Relaxed crystal structures

ZrMnNi2Sb2 (I-42d), relaxed in r2SCAN:
{"group": "I-42d", "cell": {"a": 6.046, "c": 12.063}, "sites": [["Mn", "4a", 0, 0, 0], ["Zr", "4b", 0, 0, 0.5], ["Sb", "8c", 0, 0, 0.2448], ["Ni", "8d", 0.2575, 0.25, 0.125]]}

V4Ni5Sb5 (I-4), relaxed in r2SCAN:
{"group": "I-4", "cell": {"a": 9.212, "c": 5.83}, "sites": [["V", "8g", 0.2014, 0.4014, 0.0051], ["Sb", "2b", 0, 0, 0.5], ["Sb", "8g", 0.2924, 0.0896, 0.0034], ["Ni", "8g", 0.1096, 0.2037, 0.2673], ["Ni", "2d", 0, 0.5, 0.75]]}

TiVNi2Sb2 (I-42d), relaxed in r2SCAN:
{"group": "I-42d", "cell": {"a": 5.92, "c": 11.858}, "sites": [["V", "4a", 0, 0, 0], ["Ti", "4b", 0, 0, 0.5], ["Sb", "8c", 0, 0, 0.2442], ["Ni", "8d", 0.2719, 0.25, 0.125]]}

ScVNi2Sb2 (I-42d), relaxed in r2SCAN:
{"group": "I-42d", "cell": {"a": 6.001, "c": 11.932}, "sites": [["V", "4a", 0, 0, 0], ["Sc", "4b", 0, 0, 0.5], ["Sb", "8c", 0, 0, 0.2479], ["Ni", "8d", 0.2483, 0.25, 0.125]]}

LuVNi2Sb2 (I-42d), relaxed in r2SCAN:
{"group": "I-42d", "cell": {"a": 6.09, "c": 12.08}, "sites": [["V", "4a", 0, 0, 0], ["Lu", "4b", 0, 0, 0.5], ["Sb", "8c", 0, 0, 0.2471], ["Ni", "8d", 0.2404, 0.25, 0.125]]}

ScVNi2Sb2 (R3m), relaxed in r2SCAN:
{"group": "R3m", "cell": {"a": 4.237, "c": 20.666}, "sites": [["V", "3a", 0, 0, 0], ["Sc", "3a", 0, 0, 0.4984], ["Ni", "3a", 0, 0, 0.1229], ["Ni", "3a", 0, 0, 0.6225], ["Sb", "3a", 0, 0, 0.2523], ["Sb", "3a", 0, 0, 0.7455]]}

V3Ni3Sb2Te (P3m1), relaxed in r2SCAN:
{"group": "P3m1", "cell": {"a": 4.165, "c": 10.262}, "sites": [["V", "1a", 0, 0, 0], ["V", "1c", "2/3", "1/3", 0.3278], ["V", "1b", "1/3", "2/3", 0.6744], ["Ni", "1a", 0, 0, 0.2481], ["Ni", "1c", "2/3", "1/3", 0.5791], ["Ni", "1b", "1/3", "2/3", 0.9229], ["Te", "1a", 0, 0, 0.4993], ["Sb", "1c", "2/3", "1/3", 0.8321], ["Sb", "1b", "1/3", "2/3", 0.168]]}
